Relaxed structures: amorphous Ta37Si35La28 oxynitride with 40% N

A learned potential made each cell by melting and quenching, and set its density. DFT then relaxed only the atoms.

A cell of the glass (La9N20O31Si10Ta11), relaxed in r2SCAN:
81
Lattice="10.4838 0 0 0 10.4838 0 0 0 10.4838" pbc="T T T"
La 1.278 6.694 0.016
Ta 7.754 7.131 0.206
O 3.757 1.603 0.322
La 1.411 0.268 0.394
Ta 6.944 10.177 0.441
N 6.037 6.21 0.649
O 8.205 1.193 0.761
N 3.314 7.87 0.807
O 8.867 5.723 1.035
O 0.409 8.555 0.999
N 8.235 8.777 1.259
O 4.417 4.138 1.357
Si 3.646 2.722 1.504
O 1.988 2.773 1.595
Si 5.745 5.07 1.877
N 9.713 3.126 2.037
O 5.966 10.426 1.96
Si 9.73 9.038 2.082
Si 9.042 1.51 2.18
N 7.018 4.02 2.246
Si 8.603 4.517 2.188
O 1.001 5.13 2.168
N 10.184 0.237 2.275
Si 3.184 8.436 2.379
N 2.791 10.131 2.375
Si 0.852 3.517 2.533
O 4.272 2.018 2.836
Ta 4.525 0.114 3.239
O 5.459 5.849 3.298
N 2.12 7.542 3.321
O 4.612 8.565 3.27
O 8.098 1.477 3.525
O 9.113 5.324 3.573
Ta 0.52 6.458 3.618
N 9.836 8.153 3.559
O 1.064 3.06 4.071
O 3.464 4.402 4.196
La 7.537 7.434 4.44
La 1.14 9.912 4.359
La 5.682 3.596 4.511
N 5.876 0.763 4.824
O 3.46 0.054 4.941
Si 7.617 0.865 4.994
La 3.653 6.648 4.991
N 1 5.633 5.184
O 8.356 9.953 5.34
Ta 2.446 3.624 5.666
O 6.783 5.356 5.73
La 9.613 4.134 5.762
Si 4.527 0.887 5.888
N 3.858 2.41 6.024
O 7.939 2.063 6.081
O 2.315 8.416 6.14
O 8.883 6.801 6.264
O 0.785 0.031 6.686
N 0.932 2.828 6.788
N 3.313 5.054 6.772
N 6.563 8.052 6.75
N 4.632 0.17 7.415
La 9.358 8.926 7.407
Ta 7.433 6.078 7.463
Si 0.888 1.397 7.654
Ta 2.64 9.3 7.715
O 8.34 4.42 7.823
Ta 5.945 9.222 8.035
N 5.532 3.073 8.315
Ta 4.187 4.609 8.333
O 5.718 5.925 8.428
O 2.317 0.791 8.476
N 4.101 8.321 8.465
O 7.703 10.153 8.456
La 7.869 2.172 8.584
O 10.249 1.238 8.83
Ta 4.325 1.737 8.864
O 1.279 8.648 8.856
O 3.053 3.235 9.016
N 8.463 7.091 8.951
O 3.318 5.835 9.631
O 5.895 0.829 9.73
N 6.229 8.551 9.998
Ta 4.628 7.243 10.103

A cell of the glass (La8N21O30Si11Ta11), relaxed in r2SCAN:
81
Lattice="10.4586 0 0 0 10.4586 0 0 0 10.4586" pbc="T T T"
O 8.832 8.954 0.066
Ta 2.045 2.85 0.5
O 4.749 5.426 0.546
O 5.545 8.453 0.743
O 6.624 1.52 1.034
N 0.41 7.101 1.022
N 8.632 3.739 1.119
Ta 8.869 1.916 1.222
Si 1.936 7.8 1.17
N 1.916 9.543 1.199
O 3.59 2.148 1.279
N 8.146 6.205 1.306
N 1.953 4.42 1.403
O 0.392 1.948 1.482
Ta 9.32 7.746 1.667
Si 5.12 5.445 2.088
O 6.32 4.333 2.252
Si 7.94 4.811 2.282
Si 5.641 8.416 2.337
N 2.685 7.019 2.528
O 9.456 9.687 2.513
Si 2.35 5.282 2.838
O 5.741 6.822 2.781
O 6.874 9.432 2.797
La 5.161 1.511 3.045
O 4.014 4.837 3.133
La 1.138 0.342 3.23
N 8.268 1.436 3.212
O 4.365 9.055 3.167
O 9.423 7.257 3.549
Si 8.238 10.152 3.521
Si 3.24 7.977 3.877
N 8.302 4.634 3.972
N 1.444 4.993 4.18
O 2.908 1.586 4.324
O 2.059 8.923 4.513
Ta 8.37 2.812 4.633
O 6.227 2.735 4.746
O 10.306 2.764 4.949
O 4.038 7.109 4.971
N 8.433 9.8 5.114
Ta 9.286 6.517 5.259
Si 0.865 4.058 5.372
La 5.531 5.534 5.362
N 7.491 7.061 5.837
Si 2.485 1.64 5.921
N 5.917 0.023 6.113
N 1.173 0.574 6.224
N 0.023 7.623 6.238
O 10.216 4.948 6.269
O 7.992 2.437 6.509
N 2.014 3.252 6.529
Ta 7.353 8.997 6.455
Ta 1.261 9.109 6.571
Ta 5.966 1.962 6.657
O 3.848 1.252 6.752
N 4.914 3.61 7.138
N 2.935 8.596 7.279
Ta 4.413 9.799 7.49
Si 3.296 3.896 7.624
O 3.179 5.524 7.761
La 10.147 1.898 7.977
N 5.846 8.582 7.963
O 8.436 9.437 8.024
La 0.929 6.211 8.198
O 6.326 1.57 8.484
N 0.552 9.091 8.587
N 9.182 6.863 9.007
Si 9.436 8.557 9.034
O 3.03 3.366 9.211
O 10.148 4.198 9.166
O 7.051 4.798 9.239
La 4.637 6.991 9.268
N 3.999 10.285 9.32
O 1.411 1.198 9.576
Ta 2.131 9.881 9.75
O 8.87 1.315 9.92
Ta 8.694 5.257 9.926
La 6.734 10.134 9.916
La 5.517 3.176 9.996
O 2.567 7.619 10.086

A cell of the glass (La9N20O31Si10Ta11), relaxed in r2SCAN:
81
Lattice="10.4838 0 0 0 10.4838 0 0 0 10.4838" pbc="T T T"
N 0.75 3.547 0.013
Ta 0.464 1.527 0.117
O 6.366 1.462 0.102
La 9.174 5.047 0.052
O 8.89 2.313 0.186
O 5.177 9.231 0.17
Ta 6.908 7.751 0.253
O 10.153 8.349 0.272
O 2.19 1.536 0.876
O 6.938 3.931 0.915
Si 7.429 2.393 0.968
O 2.962 4.758 1.089
N 2.768 8.061 1.063
N 7.675 9.456 1.053
O 10.119 0.238 1.305
Si 9.352 9.274 1.383
N 7.623 6.61 1.602
La 5.164 5.178 2.039
Ta 6.517 0.149 2.31
O 10.02 5.268 2.322
O 4.776 1.21 2.501
N 7.638 1.66 2.477
La 1.516 3.636 2.69
Si 3.063 8.031 2.833
N 9.562 8.338 2.767
Ta 8.823 6.463 3.157
N 4.714 8.474 3.161
O 3.082 6.442 3.492
N 3.745 3.638 3.58
O 0.74 1.549 3.657
N 1.828 8.936 3.663
Si 4.41 2.102 3.84
Si 0.219 8.447 4
O 7.943 4.933 4.08
N 7.002 10.157 4.074
O 5.418 5.383 4.491
La 8.907 1.31 4.562
Ta 5.872 8.696 4.65
O 3.362 1.183 4.826
N 10.281 6.97 4.782
N 7.306 7.337 4.793
Ta 1.636 0.256 4.851
O 10.22 9.722 4.931
O 5.598 2.089 4.994
O 1.446 4.572 4.997
Ta 3.515 5.246 5.105
Si 6.904 5.699 5.103
Si 0.646 5.861 5.713
O 2.101 6.534 6.194
N 0.736 1.214 6.303
N 4.941 9.014 6.335
O 8.661 2.835 6.398
N 3.721 3.738 6.442
N 2.07 9.508 6.513
O 4.41 6.342 6.559
Ta 4.512 2.075 6.665
N 7.242 5.329 6.705
N 10.103 5.221 6.919
Si 8.606 4.358 7.04
La 8.778 7.639 6.976
Ta 3.351 8.145 6.976
La 1.365 3.26 7.418
O 9.127 10.054 7.544
Ta 0.576 10.285 7.674
O 3.267 1.387 7.949
O 5.829 2.504 7.913
O 0.469 8.197 8.167
La 5.268 5.042 8.28
La 8.016 1.608 8.488
O 8.355 3.971 8.625
O 0.05 1.563 8.712
N 3.266 8.117 8.94
O 2.937 4.39 8.966
O 7.875 7.172 9.251
O 1.366 10.214 9.573
Ta 1.334 8.057 9.902
O 1.159 6.111 10.008
La 3.978 0.8 10.162
Si 2.022 4.69 10.265
N 5.219 6.663 10.469
Si 4.105 7.954 10.452

A cell of the glass (La8N21O30Si11Ta11), relaxed in r2SCAN:
81
Lattice="10.4586 0 0 0 10.4586 0 0 0 10.4586" pbc="T T T"
O 10.152 7.43 0.081
O 7.918 9.088 0.198
La 2.557 4.974 0.278
Si 5.014 3.06 0.419
O 4.007 6.834 0.39
N 6.223 1.861 0.514
N 8.199 5.513 0.829
Ta 0.468 9.048 0.772
N 0.858 0.731 0.892
Ta 3.459 8.603 0.916
O 3.563 2.759 1.176
O 5.773 4.337 1.178
O 3.605 0.025 1.751
Si 7.315 4.554 1.834
Si 8.013 9.257 1.812
Ta 2.31 1.456 1.94
N 1.708 8.475 2.064
Si 6.684 1.659 2.168
O 7.327 0.176 2.387
O 7.157 8.007 2.431
N 9.648 9.174 2.354
N 7.793 2.994 2.504
O 1.36 3.125 2.537
O 3.391 5.386 2.761
O 4.232 8.057 2.788
O 5.403 1.771 3.17
O 6.824 5.414 3.155
N 1.028 6.566 3.712
Ta 3.022 6.885 3.78
O 2.214 1.178 3.851
Ta 0.34 8.573 3.883
Si 8.494 2.885 4.085
La 4.536 10.073 4.145
O 9.532 1.532 4.194
Ta 7.212 7.09 4.187
Ta 1.017 2.827 4.41
La 5.154 4.1 4.418
N 9.755 4.008 4.481
N 9.115 7.27 4.661
O 2.252 8.68 4.666
Ta 10.323 5.832 4.936
N 6.095 8.337 5.082
N 7.256 2.793 5.202
N 2.018 4.016 5.431
O 6.505 5.86 5.547
N 3.654 6.186 5.524
N 10.332 9.605 5.48
Si 9.845 0.735 5.65
O 0.679 1.684 6.118
O 5.31 0.5 6.221
Si 2.409 5.396 6.43
O 0.949 6.278 6.508
O 8.607 0.963 6.681
Ta 6.508 1.918 6.722
Ta 5.473 7.282 6.674
N 5.018 3.257 6.758
N 3.993 8.47 7.09
La 1.806 9.02 7.311
La 2.802 2.48 7.634
O 2.567 4.915 7.951
N 6.442 8.284 8.035
O 5.604 5.702 8.12
O 3.248 0.265 8.19
Si 5.517 4.069 8.203
La 9.475 3.732 8.343
La 8.417 9.577 8.312
Ta 4.994 9.792 8.263
N 6.546 0.625 8.485
N 7.034 3.191 8.471
O 8.81 5.97 8.789
O 0.9 2.31 9.073
O 0.134 10.08 9.191
N 4.405 3.597 9.422
Si 7.223 1.802 9.557
N 8.895 1.646 9.735
Si 0.053 1.164 9.873
O 2.146 8.674 10.005
O 4.852 9.238 10.1
O 0.251 4.881 10.198
La 6.388 6.964 10.155
Si 9.478 5.961 10.29

A cell of the glass (La9N20O31Si10Ta11), relaxed in r2SCAN:
81
Lattice="10.4838 0 0 0 10.4838 0 0 0 10.4838" pbc="T T T"
O 0.557 10.094 0.118
O 0 5.81 0.515
La 1.181 7.807 0.501
N 3.315 9.826 0.472
Ta 6.766 4.534 0.641
Si 9.522 10.17 0.732
O 6.739 2.628 0.839
O 3.481 6.963 0.875
N 6.331 8.388 0.876
La 0.348 3.483 1
Si 3.572 5.347 0.989
O 2.123 1.78 1.289
La 4.586 1.994 1.506
N 5.032 4.711 1.481
O 9.481 8.807 1.626
Ta 4.643 8.595 1.672
O 9.513 0.992 1.753
O 2.295 4.816 1.914
O 7.531 5.271 2.181
N 4.757 10.354 2.714
La 7.984 7.63 2.936
O 2.065 8.417 2.964
Si 8.863 0.889 3.303
N 5.105 7.521 3.27
O 7.502 10.407 3.272
La 1.922 0.381 3.408
Si 2.44 4.174 3.448
O 3.751 3.241 3.506
O 1.042 3.375 3.619
O 8.546 2.415 3.672
O 10.438 6.905 3.814
Si 5.934 0.043 3.907
La 5.775 4.895 3.937
O 2.715 5.578 4.241
N 10.073 0.203 4.284
Ta 1.705 7.266 4.393
O 5.91 1.588 4.467
O 8.395 5.565 4.779
Si 4.905 7.915 4.925
N 5.804 9.388 5.201
La 9.71 3.387 5.304
N 8.47 8.403 5.34
Si 9.76 9.585 5.534
O 2.536 0.288 5.595
O 5.635 6.613 5.627
N 3.303 7.981 5.636
Ta 9.421 6.711 5.827
N 0.602 8.488 5.856
Si 5.904 2.123 6.039
O 6.495 3.653 6.01
O 0.79 5.769 6.02
O 4.333 2.252 6.413
Ta 7.168 9.636 6.674
N 1.294 2.697 6.897
O 9.09 10.262 6.869
Ta 2.158 8.763 7.029
N 6.659 0.994 7.056
Ta 2.742 1.489 7.099
N 8.81 6.002 7.487
O 9.238 2.843 7.587
N 3.631 4.759 7.62
La 6.213 5.632 7.594
Ta 1.866 5.508 7.654
N 6.661 8.513 8.123
Si 0.262 2.966 8.218
N 2.21 10.343 8.175
N 1.897 7.318 8.306
N 0.499 4.606 8.733
Si 3.963 3.717 8.94
La 7.747 1.852 9.065
N 3.419 2.08 9.112
O 5.608 3.879 9.238
Ta 9.31 5.704 9.389
O 0.363 2.039 9.561
O 9.305 7.646 9.658
Ta 7.538 8.471 9.821
O 7.258 6.082 9.86
Ta 2.256 0.603 10.075
O 8.623 4.004 10.141
O 3.136 4.568 10.12
N 8.271 10.234 10.083

A cell of the glass (La7N20O30Si11Ta11), relaxed in r2SCAN:
79
Lattice="10.3481 0 0 0 10.3481 0 0 0 10.3481" pbc="T T T"
O 0.477 5.287 0.139
N 8.889 1.926 0.172
La 6.834 3.316 0.359
La 2.866 4.217 0.395
Ta 1.633 0.664 0.634
N 3.014 9.521 0.637
La 8.431 9.649 0.674
O 1.092 2.646 0.832
Ta 9.114 6.108 0.939
O 3.362 1.651 1.119
Ta 4.744 0.249 1.279
O 7.806 7.421 1.376
O 4.912 4.265 1.697
N 8.796 4.403 1.721
O 3.395 6.642 1.673
N 0.176 0.145 1.794
Ta 9.791 2.739 1.781
O 5.978 1.702 2
O 10.253 7.013 2.266
La 5.743 7.095 2.429
N 5.243 9.427 2.729
N 2.102 4.472 2.837
O 8.321 1.975 3.035
O 8.202 9.764 3.024
Si 2.93 5.93 3.087
Si 4.772 4.064 3.301
Si 6.756 2.081 3.405
N 0.372 2.116 3.546
Ta 9.711 0.256 3.7
O 6.346 3.675 3.719
Si 0.488 7.408 3.696
O 3.907 2.797 3.936
O 2.054 7.02 3.921
N 4.361 5.547 4.039
Ta 1.765 3.153 4.246
N 0.319 8.996 4.408
N 6.115 1.183 4.643
O 6.338 7.653 4.691
Ta 5.804 9.536 4.737
O 10.065 6.715 5.028
O 9.137 0.551 5.612
Ta 4.386 1.619 5.582
O 2.438 1.669 5.554
N 4.193 9.976 5.571
O 8.393 3.998 5.702
N 1.081 4.225 5.678
La 6.592 5.427 5.785
Si 0.048 8.109 5.888
O 4.886 3.48 6.471
O 1.468 7.987 6.672
N 6.731 9.857 6.737
Ta 9.845 4.36 6.758
La 2.757 5.879 6.825
Si 8.393 10.139 6.843
N 9.212 8.61 6.982
La 2.137 10.205 7.186
O 8.53 6 7.31
N 4.316 1.354 7.681
O 0.621 5.616 7.846
O 5.558 5.939 7.843
O 9.829 2.936 8.043
Si 4.307 3.079 7.981
Si 8.726 7.416 8.122
O 2.919 3.881 8.198
Ta 5.422 10.099 8.186
O 8.645 0.576 8.275
N 4.017 8.808 8.28
O 7.238 7.833 8.71
Si 9.706 1.614 9.032
Si 6.354 6.491 9.128
N 0.846 0.728 9.213
O 5.132 3.405 9.305
Si 0.724 6.359 9.289
N 2.353 6.741 9.304
N 9.708 7.36 9.529
O 7.418 5.513 9.913
Ta 3.586 7.956 9.989
N 5.904 10.324 10.074
O 5.295 7.033 10.256
